Relaxed crystal structures

Ni2ZrO5 (R-3m), relaxed in r2SCAN+U:
{"group": "R-3m", "cell": {"a": 3.168, "c": 32.901}, "sites": [["Ni", "6c", "-1/3", "1/3", 0.1289], ["Zr", "3a", 0, 0, 0], ["O", "3b", 0, 0, 0.5], ["O", "6c", "-1/3", "1/3", 0.225], ["O", "6c", "1/3", "-1/3", 0.303]]}

Ni2ZrO5 (Pbam), relaxed in r2SCAN+U:
{"group": "Pbam", "cell": {"a": 6.711, "b": 8.261, "c": 5.699}, "sites": [["Zr", "4g", 0.1176, 0.1692, 0], ["Ni", "4f", 0, 0.5, 0.25], ["Ni", "4h", 0.4102, 0.3442, 0.5], ["O", "4e", 0, 0, 0.2403], ["O", "4g", 0.1653, 0.4339, 0], ["O", "4h", 0.1422, 0.4178, 0.5], ["O", "8i", 0.3757, 0.2006, 0.2275]]}

Ni2ZrO5 (P1), relaxed in r2SCAN+U:
{"group": "P1", "cell": {"a": 4.927, "b": 5.774, "c": 7.127, "alpha": 110.48, "beta": 92.45, "gamma": 114.04}, "sites": [["Ni", "1a", 0, 0, 0], ["Ni", "1a", 0.0103, 0.0032, 0.5054], ["Ni", "1a", 0.6268, 0.2373, 0.7268], ["Ni", "1a", 0.6401, 0.2569, 0.2349], ["Zr", "1a", 0.3562, 0.7104, 0.7446], ["Zr", "1a", 0.3665, 0.7143, 0.2491], ["O", "1a", 0.0059, 0.3386, 0.6502], ["O", "1a", 0.2135, 0.0276, 0.7471], ["O", "1a", 0.2505, 0.8382, 0.0372], ["O", "1a", 0.3276, 0.3422, 0.148], ["O", "1a", 0.412, 0.176, 0.4706], ["O", "1a", 0.6121, 0.836, 0.5453], ["O", "1a", 0.674, 0.6401, 0.8593], ["O", "1a", 0.7502, 0.1637, 0.9576], ["O", "1a", 0.8205, 0.0009, 0.2645], ["O", "1a", 0.9947, 0.6497, 0.3747]]}

Ni2TiO5 (P1), relaxed in r2SCAN+U:
{"group": "P1", "cell": {"a": 4.954, "b": 5.519, "c": 6.882, "alpha": 108.92, "beta": 90.59, "gamma": 116.42}, "sites": [["Ni", "1a", 0, 0, 0], ["Ni", "1a", 0.0028, 0.0004, 0.5003], ["Ni", "1a", 0.6259, 0.2394, 0.7189], ["Ni", "1a", 0.6193, 0.2418, 0.2207], ["Ti", "1a", 0.3706, 0.7187, 0.7759], ["Ti", "1a", 0.3515, 0.7182, 0.276], ["O", "1a", 0.0343, 0.3688, 0.6555], ["O", "1a", 0.202, 0.0043, 0.7486], ["O", "1a", 0.2612, 0.8319, 0.0521], ["O", "1a", 0.3341, 0.3688, 0.1541], ["O", "1a", 0.4309, 0.1758, 0.4541], ["O", "1a", 0.5738, 0.8299, 0.5538], ["O", "1a", 0.6655, 0.6323, 0.8519], ["O", "1a", 0.7445, 0.1718, 0.9539], ["O", "1a", 0.8036, 0.0002, 0.2552], ["O", "1a", 0.9728, 0.6345, 0.3507]]}

Ni2ZrO5 (Cmcm), relaxed in r2SCAN+U:
{"group": "Cmcm", "cell": {"a": 3.898, "b": 9.509, "c": 10.009}, "sites": [["Zr", "4c", 0, 0.1982, 0.25], ["Ni", "8f", 0, 0.142, 0.5504], ["O", "4c", 0, 0.7733, 0.25], ["O", "8f", 0, 0.0414, 0.1181], ["O", "8f", 0, 0.3126, 0.0552]]}

Ni2ZrO5 (P-1), relaxed in r2SCAN+U:
{"group": "P-1", "cell": {"a": 5.766, "b": 5.853, "c": 6.047, "alpha": 76.76, "beta": 92.06, "gamma": 74.72}, "sites": [["Ni", "1a", 0, 0, 0], ["Ni", "1c", 0, 0.5, 0], ["Zr", "2i", 0.2293, 0.1047, 0.4109], ["Ni", "2i", 0.2351, 0.5909, 0.4012], ["O", "2i", 0.2144, 0.1796, 0.0582], ["O", "2i", 0.2187, 0.6799, 0.0559], ["O", "2i", 0.9782, 0.9261, 0.313], ["O", "2i", 0.9735, 0.4384, 0.3132], ["O", "2i", 0.4948, 0.7582, 0.5001]]}

Ni2TiO5 (P-1), relaxed in r2SCAN+U:
{"group": "P-1", "cell": {"a": 5.336, "b": 5.775, "c": 5.982, "alpha": 76.07, "beta": 92.13, "gamma": 74.66}, "sites": [["Ni", "1a", 0, 0, 0], ["Ni", "1c", 0, 0.5, 0], ["Ti", "2i", 0.2278, 0.1029, 0.4041], ["Ni", "2i", 0.238, 0.589, 0.4036], ["O", "2i", 0.2321, 0.1745, 0.0714], ["O", "2i", 0.2349, 0.6777, 0.0602], ["O", "2i", 0.971, 0.9309, 0.3184], ["O", "2i", 0.9722, 0.4239, 0.3151], ["O", "2i", 0.498, 0.7745, 0.4991]]}

Ni2ZrO5 (P21/c), relaxed in r2SCAN+U:
{"group": "P2_1/c", "cell": {"a": 24.352, "b": 5.443, "c": 5.087, "beta": 97.23}, "sites": [["Zr", "4e", 0.0577, 0.0441, 0.2076], ["Zr", "4e", 0.1531, 0.9575, 0.7712], ["Ni", "4e", 0.2515, 0.0937, 0.314], ["Ni", "4e", 0.3537, 0.1201, 0.7055], ["Ni", "4e", 0.3537, 0.6256, 0.7052], ["Ni", "4e", 0.4551, 0.1221, 0.0923], ["O", "4e", 0.0164, 0.3612, 0.3142], ["O", "4e", 0.096, 0.7687, 0.4832], ["O", "4e", 0.1137, 0.2476, 0.5009], ["O", "4e", 0.1951, 0.6327, 0.6474], ["O", "4e", 0.2193, 0.1387, 0.6344], ["O", "4e", 0.3101, 0.1332, 0.0368], ["O", "4e", 0.3109, 0.61, -0.0079], ["O", "4e", 0.4031, 0.1474, 0.38], ["O", "4e", 0.3938, 0.6202, 0.4034], ["O", "4e", 0.4959, 0.1354, 0.8103]]}

Ni2ZrO5 (Pnnm), relaxed in r2SCAN+U:
{"group": "Pnnm", "cell": {"a": 6.223, "b": 8.571, "c": 5.783}, "sites": [["Zr", "4g", 0.0762, 0.1736, 0], ["Ni", "4f", 0, 0.5, 0.256], ["Ni", "4g", 0.9608, 0.1512, 0.5], ["O", "4e", 0, 0, 0.2393], ["O", "4g", 0.1601, 0.4206, 0], ["O", "4g", 0.1764, 0.4491, 0.5], ["O", "8h", 0.8702, 0.3012, 0.2551]]}

Ni2ZrO5 (P21/c), relaxed in r2SCAN+U:
{"group": "P2_1/c", "cell": {"a": 25.012, "b": 4.928, "c": 5.283, "beta": 95.03}, "sites": [["Ni", "2a", 0, 0, 0], ["Ni", "2b", 0.5, 0, 0], ["Ni", "4e", 0.0939, 0.0104, 0.4483], ["Ni", "4e", 0.1804, 0.0145, 0.8618], ["Ni", "4e", 0.3377, 0.503, 0.4297], ["Zr", "4e", 0.2543, 0.5349, 0.9682], ["Zr", "4e", 0.419, 0.0413, 0.3914], ["O", "4e", 0.0141, 0.5885, 0.9152], ["O", "4e", 0.0768, 0.0819, 0.0285], ["O", "4e", 0.1028, 0.5988, 0.3548], ["O", "4e", 0.169, 0.1452, 0.5158], ["O", "4e", 0.2039, 0.6963, 0.6711], ["O", "4e", 0.2609, 0.1483, 0.8351], ["O", "4e", 0.31, 0.6911, 0.7205], ["O", "4e", 0.366, 0.1941, 0.64], ["O", "4e", 0.4193, 0.6587, 0.5356], ["O", "4e", 0.4719, 0.189, 0.6824]]}
